Relaxed structures: P4/mmm CoPt(001) on Cmc21 SrBi2Ta2O9(100)

4 cells of CoPt(001) on 1 of SrBi2Ta2O9(100), with [010] along [001]; the film is strained by +3.5% and +3.3% in the plane and −3.7% along its normal. The learned potential PET-MAD placed the film on the substrate, for up to three pairs of terminations. DFT then relaxed up to 6 Å on each side of the interface, with the rest of the substrate held and the rest of the film rigid, and the same atoms of each slab alone.

The strained slab of P4/mmm CoPt(001) alone (16 Co and 16 Pt atoms), relaxed in r2SCAN+rVV10:
32
Lattice="5.518 0 0 0 5.5331 0 0 0 25.6" pbc="T T F"
Co 1.17 1.611 6.587
Co 3.929 1.611 6.587
Co 1.17 4.378 6.587
Co 3.929 4.378 6.587
Pt 2.55 0.228 8.331
Pt 5.309 0.228 8.331
Pt 2.55 2.994 8.331
Pt 5.309 2.994 8.331
Co 1.173 1.608 10.109
Co 3.932 1.608 10.109
Co 1.173 4.375 10.109
Co 3.932 4.375 10.109
Pt 2.558 0.226 11.907
Pt 5.317 0.226 11.907
Pt 2.558 2.993 11.907
Pt 5.317 2.993 11.907
Co 1.179 1.61 13.693
Co 3.938 1.61 13.693
Co 1.179 4.376 13.693
Co 3.938 4.376 13.693
Pt 2.558 0.226 15.479
Pt 5.317 0.226 15.479
Pt 2.558 2.993 15.479
Pt 5.317 2.993 15.479
Co 1.179 1.61 17.265
Co 3.938 1.61 17.265
Co 1.179 4.376 17.265
Co 3.938 4.376 17.265
Pt 2.558 0.226 19.052
Pt 5.317 0.226 19.052
Pt 2.558 2.993 19.052
Pt 5.317 2.993 19.052

The strained slab of P4/mmm CoPt(001) alone (16 Co and 16 Pt atoms), relaxed in r2SCAN+rVV10:
32
Lattice="5.518 0 0 0 5.5331 0 0 0 25.6" pbc="T T F"
Pt 1.464 1.388 6.59
Pt 4.223 1.388 6.59
Pt 1.464 4.155 6.59
Pt 4.223 4.155 6.59
Co 0.084 0.005 8.282
Co 2.843 0.005 8.282
Co 0.084 2.772 8.282
Co 2.843 2.772 8.282
Pt 1.464 1.388 10.156
Pt 4.223 1.388 10.156
Pt 1.464 4.155 10.156
Pt 4.223 4.155 10.156
Co 0.084 0.005 11.907
Co 2.843 0.005 11.907
Co 0.084 2.772 11.907
Co 2.843 2.772 11.907
Pt 1.464 1.388 13.693
Pt 4.223 1.388 13.693
Pt 1.464 4.155 13.693
Pt 4.223 4.155 13.693
Co 0.084 0.005 15.479
Co 2.843 0.005 15.479
Co 0.084 2.772 15.479
Co 2.843 2.772 15.479
Pt 1.464 1.388 17.265
Pt 4.223 1.388 17.265
Pt 1.464 4.155 17.265
Pt 4.223 4.155 17.265
Co 0.084 0.005 19.052
Co 2.843 0.005 19.052
Co 0.084 2.772 19.052
Co 2.843 2.772 19.052
